Relaxed structures: amorphous La50Zr31Hf19 oxynitride with 5% N

A learned potential made each cell by melting and quenching, and DFT then relaxed it at 0 K.

A cell of the glass, with its volume free (Hf7La19N3O62Zr12), relaxed in r2SCAN+rVV10:
103
Lattice="11.5182 0 0 0 11.5182 0 0 0 11.5182" pbc="T T T"
O 5.961 3.578 0.048
O 8.88 2.516 0.101
Zr 5.465 8.365 0.066
O 11.511 9.301 0.134
O 5.687 6.391 0.154
O 9.979 11.498 0.26
O 3.544 1.572 0.494
N 0.976 3.257 0.484
O 3.249 7.746 0.606
La 7.95 4.828 0.724
Zr 1.836 5.088 0.96
O 4.206 10.056 1.034
La 10.625 7.287 1.085
O 6.452 0.627 1.342
Hf 1.805 1.576 1.441
O 6.638 9.077 1.585
Hf 11.424 10.686 1.591
La 5.067 2.644 2.034
O 8.549 6.754 2.015
La 8.675 1.096 2.14
O 11.251 1.417 2.148
O 3.488 4.659 2.057
Hf 2.713 8.93 2.14
O 0.406 5.652 2.398
Zr 5.578 10.685 2.4
O 1.867 11.072 2.414
O 7.352 3.339 2.476
O 0.718 8.737 2.52
O 9.912 10.504 2.888
Zr 7.394 7.945 3.203
O 2.395 1.98 3.449
O 2.972 7.388 3.403
La 0.055 3.5 3.63
O 4.881 0.642 3.746
Zr 4.164 5.703 3.738
N 5.842 6.87 3.733
O 3.822 9.816 3.672
O 6.594 9.919 4.082
O 7.826 1.041 4.271
O 4.782 3.75 4.296
La 0.792 7.145 4.317
Zr 2.839 11.5 4.305
O 9.676 3.45 4.566
O 2.218 4.957 4.65
La 7.415 3.437 4.736
O 8.637 8.105 4.798
Hf 2.986 3.112 5.169
La 9.682 10.384 5.241
Zr 6.373 0.155 5.373
La 4.666 8.403 5.512
O 1.493 10.634 5.584
O 0.963 2.962 5.825
O 11.024 5.799 5.831
O 4.271 6.128 5.838
O 11.001 8.473 5.837
O 3.219 1.212 5.963
O 8.107 5.338 6.089
O 10.283 1.17 6.231
O 5.949 1.957 6.277
Zr 9.388 7.031 6.346
O 2.274 7.951 6.255
O 5.105 10.5 6.52
O 7.885 11.131 6.685
La 10.193 3.84 6.949
La 2.168 5.696 7.037
La 0.955 0.893 7.145
O 3.463 3.62 7.073
La 5.873 5.267 7.248
Hf 0.906 9.115 7.216
Zr 4.512 1.816 7.718
O 6.456 7.492 7.657
O 10.916 10.529 7.674
O 8.891 8.437 7.825
Zr 9.251 0.873 7.927
O 8.263 2.551 8.078
O 9.48 5.873 8.257
La 6.493 9.963 8.421
O 0.559 7.486 8.472
O 0.524 4.635 8.581
O 2.75 1.312 8.729
O 3.989 6.055 8.768
O 1.954 9.857 8.802
O 5.211 3.296 8.966
O 5.325 0.513 9.13
Hf 7.952 7.146 9.137
N 10.949 1.707 9.159
O 8.24 11.382 9.421
O 6.943 5.417 9.498
La 1.916 3.186 9.725
Hf 10.948 6.022 9.654
La 2.574 7.702 9.882
La 10.141 9.858 9.872
O 4.527 9.181 9.962
La 6.986 1.935 10.143
O 9.692 7.602 10.331
O 7.106 8.539 10.323
Zr 5.042 4.972 10.365
La 3.303 11.206 10.369
O 3.084 4.779 10.861
O 0.897 6.423 11.123
Zr 10.746 1.81 11.168
O 10.01 5.18 11.219
O 1.052 0.409 11.51

A cell of the glass, with its volume free (Hf7La19N3O60Zr11), relaxed in r2SCAN+rVV10:
100
Lattice="11.3908 0 0 0 11.3908 0 0 0 11.3908" pbc="T T T"
La 8.34 0.994 0.334
O 10.109 9.195 0.511
La 4.836 10.593 0.572
Zr 9.518 7.153 0.738
La 1.616 8.464 0.656
O 4.014 1.804 0.848
O 0.933 3.573 0.805
La 1.604 1.031 0.934
O 9.969 5.15 0.972
O 4.017 8.528 1.081
La 7.061 4.715 1.171
La 3.177 4.394 1.465
O 5.084 5.982 1.454
O 2.446 6.597 1.975
O 11.275 7.531 2.133
O 9.099 2.561 2.218
Hf 10.85 3.824 2.185
O 0.724 10.353 2.195
O 6.139 0.331 2.353
O 8.621 7.884 2.381
O 9.293 11.11 2.404
O 0.356 2.001 2.66
Hf 4.315 7.375 2.675
Hf 4.657 1.604 2.84
Zr 10.183 9.259 2.765
O 3.122 0.139 2.927
O 5.62 3.407 2.893
O 0.904 4.655 3.236
O 7.742 5.404 3.228
Zr 10.084 1.139 3.507
O 2.972 2.898 3.486
O 5.884 8.231 3.687
O 2.878 8.668 3.889
Zr 1.792 10.365 3.966
La 1.182 6.788 4.055
Hf 7.764 7.176 4.163
O 3.77 6.211 4.321
O 10.42 3.309 4.431
O 0.054 9.13 4.438
O 8.633 9.187 4.417
Zr 1.187 2.897 4.547
La 7.859 3.392 4.465
La 6.83 10.72 4.521
O 0.357 0.679 4.745
O 8.591 1.114 4.848
O 5.202 1.399 4.861
La 4.364 4.131 5.088
O 9.429 6.522 5.201
O 6.459 4.606 5.675
O 1.471 4.506 5.765
La 4.428 8.05 5.943
O 6.79 7.308 6.036
O 2.443 10.783 6.014
O 2.305 1.984 6.177
O 5.185 10.306 6.254
La 9.675 8.761 6.379
Zr 4.111 0.773 6.49
La 10.511 4.978 6.685
Hf 0.875 0.461 6.771
O 7.766 10.921 6.78
O 8.523 3.041 6.903
O 0.047 7.415 6.928
Zr 9.076 1.017 7.009
O 10.536 10.839 7.07
O 11.125 2.12 7.211
O 4.366 5.721 7.16
O 4.539 2.577 7.385
Hf 6.381 5.661 7.364
O 2.856 8.402 7.719
La 2.627 3.919 7.848
O 8.504 5.542 8.05
O 0.914 5.414 8.29
O 4.181 0.238 8.499
Hf 1.335 7.424 8.458
La 6.411 10.125 8.584
O 6.383 4.132 8.733
O 6.348 7.265 8.714
O 1.093 0.284 8.767
O 8.652 9.027 8.783
Zr 8.278 3.379 8.957
N 8.968 1.325 9.055
Zr 2.953 10.108 9.164
Zr 11.205 1.957 9.342
O 10.209 3.812 9.412
Zr 8.338 7.094 9.36
O 1.505 2.973 9.636
O 1.023 9.047 9.593
La 10.451 10.141 9.828
La 5.088 2.442 9.911
N 4.586 9.246 9.869
O 10.344 7.064 10.132
O 2.221 6.763 10.29
La 0.416 5.086 10.547
La 4.731 6.901 10.471
O 6.511 0.11 10.579
O 4.138 4.356 10.666
O 7.384 2.952 10.903
O 10.847 0.881 11.068
O 2.565 10.665 11.136
N 7.696 6.68 11.211

A cell of the glass, with its volume free (Hf7La18N4O59Zr12), relaxed in r2SCAN+rVV10:
100
Lattice="11.3926 0 0 0 11.3926 0 0 0 11.3926" pbc="T T T"
O 5.915 9.275 0.046
O 3.534 1.416 0.108
O 6.492 6.366 0.387
Hf 7.564 10.263 0.36
O 8.477 8.415 0.692
O 0.805 1.905 0.842
O 6.317 0.404 0.876
La 1.558 11.205 0.875
Hf 2.473 3.061 0.952
Zr 4.617 6.023 1.186
La 10.08 2.31 1.327
O 4.416 3.913 1.333
O 9.019 0.085 1.383
O 1.587 8.73 1.708
O 8.732 5.915 1.92
La 4.65 10.136 1.87
La 10.299 9.333 1.986
O 7.692 2.664 2.174
La 0.919 6.332 2.221
Zr 7.269 7.407 2.186
O 5.186 7.844 2.244
O 1.255 4.079 2.299
O 3.215 6.133 2.73
O 7.035 9.968 2.657
Zr 7.25 0.745 2.792
O 2.712 11.139 2.929
O 6.143 5.812 3.18
O 0.098 10.819 3.245
O 5.39 1.03 3.384
O 10.682 2.537 3.569
O 2.961 2.589 3.734
La 8.715 4.422 3.681
O 8.612 8.018 3.653
O 0.191 8.092 3.72
Zr 1.772 9.49 3.728
La 5.11 3.615 3.777
Zr 4.443 7.107 4.135
O 3.847 9.169 4.085
Zr 1.136 3.253 4.192
O 10.647 5.584 4.259
O 8.103 0.683 4.632
Hf 10.102 7.438 4.955
La 10.492 0.568 5.134
La 3.662 0.686 5.058
O 7.044 3.946 5.087
La 7.407 9.552 5.33
O 4.388 5.258 5.378
O 2.762 7.305 5.483
O 5.778 7.758 5.547
O 1.333 4.616 5.647
O 1.172 1.784 5.712
O 9.941 9.495 5.702
O 1.738 10.127 5.693
O 5.286 2.157 5.997
O 9.41 2.93 6.023
Zr 7.54 2.235 6.262
N 8.678 6.543 6.282
O 5.598 10.678 6.365
Zr 2.763 5.648 6.633
O 11.283 7.375 6.65
La 10.614 4.767 6.838
La 6.449 5.669 6.76
La 3.881 9.018 6.768
Zr 0.363 9.299 7.065
O 11.321 0.117 7.432
O 8.018 0.611 7.392
O 3.251 1.075 7.652
O 6.783 3.403 7.74
O 3.264 3.862 7.715
Hf 1.288 1.631 7.807
O 7.492 9.05 7.764
Hf 4.866 2.621 7.961
O 4.273 6.534 7.978
Zr 9.026 7.588 7.993
O 1.944 9.056 8.275
Zr 6.574 10.918 8.291
O 0.222 3.217 8.47
O 1.618 5.797 8.597
O 10.433 9.069 8.662
O 4.756 9.873 8.818
O 10.153 5.904 8.899
O 7.541 6.639 9.019
N 5.414 1.091 9.278
La 10.271 11.169 9.515
Zr 3.577 0.069 9.64
O 1.496 0.609 9.573
Hf 3.368 5.117 9.557
O 4.98 3.913 9.685
La 5.607 7.766 9.802
O 7.989 10.809 9.917
Hf 0.255 4.744 9.981
La 1.557 8.184 10.429
N 2.046 4.147 10.78
N 3.678 6.687 10.912
O 10.069 3.921 11.03
La 8.821 5.968 11.018
O 3.128 10.033 11.026
La 5.761 2.417 11.305
O 0.101 6.422 11.322
O 11.204 9.982 11.251

A cell of the glass, with its volume free (Hf7La19N3O60Zr11), relaxed in r2SCAN+rVV10:
100
Lattice="11.4221 0 0 0 11.4221 0 0 0 11.4221" pbc="T T T"
O 3.495 6.832 0.026
O 1.799 9.251 0.267
La 2.081 4.859 0.415
O 6.948 7.745 0.38
Zr 5.696 3.487 0.486
Zr 5.657 10.109 0.538
O 3.766 3.046 0.671
O 0.141 3.438 0.736
Hf 0.553 10.903 0.673
O 4.708 0.536 0.805
O 7.382 2.478 0.905
N 9.456 6.531 1.273
Zr 5.319 6.556 1.345
O 1.709 1.045 1.45
O 0.913 6.726 1.726
O 4.552 8.607 1.7
O 9.752 9.553 1.672
La 8.449 0.36 1.831
Zr 2.563 8.12 1.835
O 10.745 0.692 1.994
Zr 8.125 8.121 2.054
Hf 3.456 1.637 2.175
O 5.62 4.558 2.239
N 6.923 9.996 2.243
Zr 0.28 2.45 2.411
O 0.964 9.812 2.543
O 3.627 6.295 2.559
O 2.115 3.266 2.81
Zr 10.729 6.092 2.927
O 6.63 6.997 2.906
O 3.595 11.203 2.993
O 10.588 4.02 3.363
Zr 10.577 9.548 3.604
O 7.413 1.274 3.804
O 4.593 2.244 3.768
N 9.687 7.734 3.9
O 2.73 8.481 3.853
La 5.654 11.258 4.046
La 6.715 3.414 4.106
Hf 2.17 10.47 4.151
La 3.387 4.64 4.28
La 5.13 7.996 4.322
O 0.881 5.976 4.431
O 1.256 0.891 4.546
O 9.61 10.904 4.66
O 0.538 9.789 5.288
O 6.482 9.534 5.397
O 3.571 10.338 5.617
La 0.048 4.19 5.675
O 3.948 6.544 5.742
O 6.745 6.593 5.791
Hf 11.192 0.367 6.02
O 5.095 3.993 6.031
La 1.79 7.693 6.037
O 10.163 2.072 6.061
O 7.456 2.847 6.167
O 2.185 3.546 6.166
La 8.438 7.984 6.233
La 8.055 0.452 6.273
La 3.165 1.315 6.365
O 5.608 0.881 6.624
O 9.764 5.874 6.85
Zr 5.429 5.83 7.104
O 1.31 5.816 7.204
O 1.17 0.742 7.371
La 8.915 3.785 7.637
O 10.135 11.01 7.576
Zr 5.89 2.704 7.694
O 7.63 9.782 7.72
La 5.182 9.918 7.687
O 0.111 8.188 7.788
O 3.855 2.745 8.126
O 11.345 3.988 8.219
Zr 2.322 4.27 8.165
O 6.708 4.577 8.181
O 5.628 7.483 8.316
O 2.94 8.49 8.256
O 7.71 1.586 8.381
Hf 11.12 6.361 8.364
O 3.518 11.337 8.457
O 3.76 5.613 8.607
La 1.276 10.205 8.733
O 9.543 7.15 9.544
La 8.944 10.189 9.494
Hf 4.025 7.506 9.558
O 5.811 2.5 10.005
O 2.025 3.364 9.96
O 8.877 3.545 10.019
La 11.22 2.454 10.055
O 0.775 6.056 10.096
La 3.48 1.39 10.166
O 4.876 9.249 10.248
O 1.226 0.492 10.429
Hf 7.79 1.801 10.377
O 10.991 9.899 10.533
O 9.546 0.89 10.741
La 8.141 5.827 10.754
O 7.165 11.203 10.948
O 5.838 5.318 11.152
La 11.113 7.733 11.358

A cell of the glass, with its volume free (Hf7La19N3O62Zr12), relaxed in r2SCAN+rVV10:
103
Lattice="11.4362 0 0 0 11.4362 0 0 0 11.4362" pbc="T T T"
La 3.518 1.889 0.14
O 5.907 1.141 0.158
O 5.355 5.913 0.247
O 2.796 8.163 0.218
La 9.564 10.488 0.538
Hf 9.173 4.566 0.588
O 10.461 8.241 0.588
O 8.032 6.302 0.85
O 7.762 9.264 0.998
O 2.575 5.602 1.171
Hf 6.853 2.31 1.538
O 8.494 1.047 1.701
La 2.25 10.04 1.675
O 3.752 0.414 1.846
La 0.465 6.716 1.828
O 0.172 11.336 1.764
O 5.17 3.593 1.938
O 6.082 7.658 2.019
La 5.688 10.405 1.997
O 2.381 2.843 2.142
Zr 6.35 5.537 2.192
La 0.084 2.331 2.257
O 7.936 3.954 2.286
O 10.441 4.504 2.297
Hf 3.215 4.618 2.814
La 8.221 8.136 3.115
O 9.456 10.162 3.067
O 6.364 1.171 3.215
O 3.976 9.478 3.201
O 0.635 8.727 3.408
O 4.773 5.737 3.515
O 10.206 6.868 3.643
Hf 8.284 0.33 3.723
Zr 11.31 10.651 3.728
O 10.257 1.078 3.895
La 3.798 1.447 3.905
N 1.805 5.936 3.904
Zr 9.284 4.924 3.981
N 7.517 5.946 3.975
O 7.046 10.107 3.969
O 1.804 11.412 4.127
O 0.525 2.976 4.567
O 3.249 3.607 4.616
La 3.769 7.723 4.611
Hf 0.327 7.247 5.014
Zr 1.515 4.474 5.427
O 8.61 3.67 5.539
O 10.847 5.267 5.472
La 5.952 5.048 5.636
N 8.295 0.593 5.802
O 5.61 2.61 5.808
O 1.833 8.616 5.838
O 11.276 10.773 5.807
O 3.905 0.022 5.989
La 10.816 1.752 6.141
La 6.132 10.549 6.149
Zr 1.985 10.71 6.138
O 4.038 5.966 6.306
O 5.362 8.28 6.288
Zr 7.399 2.233 6.571
O 10.69 7.939 6.598
O 1.384 6.247 6.747
O 1.632 1.056 7.107
O 7.764 9.081 7.066
O 2.214 3.793 7.282
La 3.939 2.086 7.548
La 9.551 5.255 7.51
O 7.129 6.071 7.536
La 9.683 10.031 7.522
Zr 3.081 5.47 7.957
Zr 0.844 7.888 8
Zr 6.417 7.94 7.982
O 6.483 1.093 8.083
O 1.657 9.906 8.128
O 7.954 3.423 8.156
O 10.353 0.673 8.374
O 4.708 4.238 8.445
O 10.861 3.476 8.459
O 5.621 9.896 8.509
O 11.273 6.282 8.978
O 2.622 7.339 8.964
La 1.041 0.573 9.321
O 10.756 8.802 9.27
O 4.106 0.74 9.455
La 6.598 4.914 9.648
La 9.016 2.087 9.69
O 5.203 7.313 9.673
La 3.525 9.487 9.666
Zr 6.156 11.421 9.803
O 7.91 7.807 9.86
Zr 0.417 4.227 10.036
O 2.375 5.035 9.984
O 8.984 5.264 9.965
O 8.15 11.321 10.14
O 1.53 2.533 10.42
Zr 9.921 7.225 10.36
Hf 3.452 6.431 11.004
O 2.247 11.004 11.012
O 5.5 9.688 11.149
O 10.464 3.052 11.32
O 7.593 3.366 11.263
O 10.985 5.634 11.432
Hf 6.555 7.892 11.429

A cell of the glass, with its volume free (Hf7La17N3O57Zr11), relaxed in r2SCAN+rVV10:
95
Lattice="11.319 0 0 0 11.319 0 0 0 11.319" pbc="T T T"
O 5.918 3.433 0.12
O 7.508 7.291 0.129
O 0.597 4.1 0.245
Zr 7.449 10.686 0.247
O 4.758 6.439 0.343
O 1.983 6.454 0.305
La 10.68 9.082 0.404
O 8.771 3.872 0.455
La 3.988 2.229 0.678
O 10.743 6.76 0.892
Hf 10.357 2.967 1.06
O 1.435 9.716 1.095
O 9.268 10.734 1.085
O 6.549 0.904 1.299
O 3.853 11.203 1.699
O 6.832 5.371 1.897
O 6.662 9.766 2.132
La 7.201 3.015 2.187
La 5.831 7.525 2.233
O 2.597 3.159 2.299
La 1.582 5.372 2.353
La 9.059 6.341 2.371
O 9.439 1.994 2.551
O 10.742 4.385 2.572
O 9.668 8.523 2.889
Hf 5.535 11.309 2.903
La 2.395 9.785 3.108
O 5.064 2.104 3.331
O 3.872 7.683 3.315
La 9.2 10.952 3.444
O 1.392 7.266 3.804
Zr 3.189 2.69 4.14
O 0.21 10.449 4.082
O 7.059 0.345 4.323
O 2.454 0.671 4.413
O 7.095 7.103 4.388
O 4.679 10.241 4.425
O 7.757 3.893 4.459
N 2.919 4.79 4.641
O 9.622 6.011 4.628
La 10.167 3.567 4.709
La 10.864 8.112 4.945
Zr 3.122 6.948 4.987
O 1.141 2.738 5.199
Hf 0.55 0.682 5.309
O 9.988 1.282 5.319
Hf 7.853 5.688 5.637
La 6.771 9.236 5.586
La 6.564 2.245 5.667
O 9.054 9.706 5.903
O 4.201 2.226 6.093
O 4.831 7.619 6.111
O 2.226 8.458 6.129
O 0.433 5.549 6.264
Zr 1.885 4.275 6.439
La 3.555 11.089 6.391
O 6.2 4.896 6.6
O 9.202 4.353 6.898
O 0.861 11.081 6.976
O 8.575 6.904 7.173
O 3.389 5.358 7.314
O 11.118 8.083 7.356
N 5.794 10.643 7.421
Hf 5.185 6.294 7.553
Zr 10.335 5.949 7.679
O 6.686 2.291 8.012
O 1.912 2.882 7.991
La 10.131 10.12 7.966
Zr 1.736 8.356 8.147
La 4.368 3.247 8.38
O 6.445 7.739 8.379
O 3.176 9.953 8.443
Hf 5.09 9.195 8.74
O 3.77 7.553 8.883
Hf 6.18 0.592 9.053
O 10.92 4.459 9.089
O 1.44 6.512 9.059
La 8.696 3.194 9.296
O 5.169 5.264 9.375
O 7.827 5.34 9.602
O 10.098 6.955 9.552
Zr 8.134 7.463 9.553
O 0.733 9.479 9.567
O 4.451 1.346 9.671
Zr 1.101 2.889 9.876
O 8.797 9.388 9.882
O 7.847 0.825 10.105
Zr 3.355 6.034 10.229
O 2.92 4.002 10.266
N 5.728 10.174 10.318
O 10.564 2.123 10.476
Zr 0.214 5.898 10.606
La 2.694 10.625 10.744
O 1.946 1.422 10.915
Zr 6.451 5.324 11.143
